Relaxed surfaces of Ca3Y2O6 (P-3m1)

Miller indices refer to the conventional cell with roughly a = 3.5 Å, c = 14.1 Å. A slab's termination, or an adsorbate's site, needn't be the most stable one. Unless it was free, the lattice is the bulk crystal's, which may come from another functional.

A (0001) slab (3 Ca, 6 O and 2 Y atoms), relaxed in r2SCAN:
11
Lattice="3.5287 0 0 -1.7643 3.0559 0 0 0 27.7398" pbc="T T F"
O 0 2.037 7.607
Y 1.764 1.019 8.318
O 0 0 9.835
Ca 0 2.037 11.166
O 1.764 1.019 12.519
Ca 0 0 13.87
O 0 2.037 15.221
Ca 1.764 1.019 16.574
O 0 0 17.904
Y 0 2.037 19.422
O 1.764 1.019 20.132

A (0001) slab with F added as an adsorbate (9 Ca, 1 F, 18 O and 6 Y atoms, net moment 1 μB), relaxed in r2SCAN with the first 24 atoms held:
34
Lattice="0 6.1118 0 -5.293 3.0559 0 0 0 27.7398" pbc="T T F"
O -3.529 2.037 6.357
O 0 2.037 6.357
O -1.764 5.093 6.357
Y -1.764 1.019 7.068
Y -3.529 4.075 7.068
Y 0 4.075 7.068
O 0 0 8.585
O -1.764 3.056 8.585
O -3.529 6.112 8.585
Ca -3.529 2.037 9.916
Ca 0 2.037 9.916
Ca -1.764 5.093 9.916
O -1.764 1.019 11.269
O -3.529 4.075 11.269
O 0 4.075 11.269
Ca 0 0 12.62
Ca -1.764 3.056 12.62
Ca -3.529 6.112 12.62
O -3.529 2.037 13.971
O 0 2.037 13.971
O -1.764 5.093 13.971
Ca -1.764 1.019 15.324
Ca -3.529 4.075 15.324
Ca 0 4.075 15.324
O -4.988 2.977 16.611
O -3.837 5.991 16.617
O -1.755 3.211 16.722
O -2.015 6.662 17.644
Y -0.127 1.936 18.148
Y -3.626 8.119 18.167
Y -1.84 4.663 18.441
O -3.78 4.034 19.025
O -5.205 7.028 18.987
F -1.837 2.284 19.529

A (0001) slab with F added as an adsorbate (9 Ca, 1 F, 18 O and 6 Y atoms, net moment 1 μB), relaxed in r2SCAN with the first 24 atoms held:
34
Lattice="0 6.1118 0 -5.293 3.0559 0 0 0 27.7398" pbc="T T F"
O -3.529 2.037 6.357
O 0 2.037 6.357
O -1.764 5.093 6.357
Y -1.764 1.019 7.068
Y -3.529 4.075 7.068
Y 0 4.075 7.068
O 0 0 8.585
O -1.764 3.056 8.585
O -3.529 6.112 8.585
Ca -3.529 2.037 9.916
Ca 0 2.037 9.916
Ca -1.764 5.093 9.916
O -1.764 1.019 11.269
O -3.529 4.075 11.269
O 0 4.075 11.269
Ca 0 0 12.62
Ca -1.764 3.056 12.62
Ca -3.529 6.112 12.62
O -3.529 2.037 13.971
O 0 2.037 13.971
O -1.764 5.093 13.971
Ca -1.764 1.019 15.324
Ca -3.529 4.075 15.324
Ca 0 4.075 15.324
O -1.949 3.163 16.613
O 0 5.898 16.612
O -3.343 6.219 16.612
Y -1.766 5.095 18.065
Y -3.529 8.148 18.065
O -3.513 4.065 18.952
O -0.002 4.093 18.952
O -1.784 7.12 18.957
Y -0.002 2.037 19.703
F -5.284 5.097 21.682

A (0001) slab (9 Ca, 18 O and 6 Y atoms), relaxed in r2SCAN with the first 24 atoms held:
33
Lattice="0 6.1118 0 -5.293 3.0559 0 0 0 27.7398" pbc="T T F"
O -3.529 2.037 6.357
O 0 2.037 6.357
O -1.764 5.093 6.357
Y -1.764 1.019 7.068
Y -3.529 4.075 7.068
Y 0 4.075 7.068
O 0 0 8.585
O -1.764 3.056 8.585
O -3.529 6.112 8.585
Ca -3.529 2.037 9.916
Ca 0 2.037 9.916
Ca -1.764 5.093 9.916
O -1.764 1.019 11.269
O -3.529 4.075 11.269
O 0 4.075 11.269
Ca 0 0 12.62
Ca -1.764 3.056 12.62
Ca -3.529 6.112 12.62
O -3.529 2.037 13.971
O 0 2.037 13.971
O -1.764 5.093 13.971
Ca -1.764 1.019 15.324
Ca -3.529 4.075 15.324
Ca 0 4.075 15.324
O -5.292 3.056 16.655
O -1.765 3.056 16.655
O -3.529 6.111 16.655
Y -3.529 2.038 18.173
Y 0 2.037 18.173
Y -1.765 5.093 18.173
O -1.764 1.019 18.883
O -3.529 4.075 18.886
O 0 4.075 18.883
